Relaxed crystal structures

K2La2Ti3O10 (I4/mmm), relaxed in PBE:
{"group": "I4/mmm", "cell": {"a": 3.906, "c": 30.049}, "sites": [["K", "4e", 0, 0, 0.2924], ["La", "4e", 0, 0, 0.4285], ["Ti", "2a", 0, 0, 0], ["Ti", "4e", 0, 0, 0.14], ["O", "4c", 0, 0.5, 0], ["O", "4e", 0, 0, 0.0641], ["O", "8g", 0, 0.5, 0.1266], ["O", "4e", 0, 0, 0.1984]]}

Na2TiTeO6 (R3), relaxed in PBE:
{"group": "R3", "cell": {"a": 5.287, "c": 16.035}, "sites": [["Na", "3a", 0, 0, 0.358], ["Na", "3a", 0, 0, 0.636], ["Ti", "3a", 0, 0, 0.1555], ["Te", "3a", 0, 0, 0.8401], ["O", "9b", 0.3269, 0.0558, 0.2361], ["O", "9b", 0.6807, 0.9531, 0.7645]]}

Ag2TiTeO6 (R3), relaxed in PBE:
{"group": "R3", "cell": {"a": 5.307, "c": 16.852}, "sites": [["Ag", "3a", 0, 0, 0.363], ["Ag", "3a", 0, 0, 0.6427], ["Ti", "3a", 0, 0, 0.1635], ["Te", "3a", 0, 0, 0.8441], ["O", "9b", 0.3281, 0.0551, 0.2381], ["O", "9b", 0.6778, 0.9526, 0.7738]]}

K2TiTeO6 (Fm-3m), relaxed in PBE:
{"group": "Fm-3m", "cell": {"a": 7.907}, "sites": [["K", "8c", 0.25, 0.25, 0.25], ["Ti", "4a", 0, 0, 0], ["Te", "4b", 0.5, 0.5, 0.5], ["O", "24e", 0.2522, 0, 0]]}

K2TiTeO6 (R3), relaxed in PBE:
{"group": "R3", "cell": {"a": 5.384, "c": 18.336}, "sites": [["K", "3a", 0, 0, 0.358], ["K", "3a", 0, 0, 0.6351], ["Ti", "3a", 0, 0, 0.1592], ["Te", "3a", 0, 0, 0.8351], ["O", "9b", 0.3318, 0.0747, 0.2267], ["O", "9b", 0.6757, 0.9335, 0.7705]]}

LaBiTiO6 (P312), relaxed in PBE:
{"group": "P312", "cell": {"a": 5.405, "c": 5.22}, "sites": [["La", "1a", 0, 0, 0], ["Ti", "1d", "1/3", "2/3", 0.5], ["Bi", "1f", "2/3", "1/3", 0.5], ["O", "6l", 0.3585, 0.9808, 0.2824]]}

Li2TiTeO6 (Pnn2), relaxed in PBE:
{"group": "Pnn2", "cell": {"a": 5.115, "b": 4.974, "c": 8.534}, "sites": [["Li", "2a", 0, 0, 0.72], ["Li", "2b", 0.5, 0, 0.3592], ["Te", "2a", 0, 0, 0.1373], ["Ti", "2b", 0.5, 0, 0.9409], ["O", "4c", 0.3199, 0.2009, 0.1242], ["O", "4c", 0.8229, 0.2042, 0.9694], ["O", "4c", 0.8531, 0.2431, 0.2946]]}

KLaTi2O6 (P4/mmm), relaxed in PBE:
{"group": "P4/mmm", "cell": {"a": 3.931, "c": 7.881}, "sites": [["La", "1a", 0, 0, 0], ["K", "1b", 0, 0, 0.5], ["Ti", "2h", 0.5, 0.5, 0.2564], ["O", "1c", 0.5, 0.5, 0], ["O", "1d", 0.5, 0.5, 0.5], ["O", "4i", 0, 0.5, 0.2293]]}
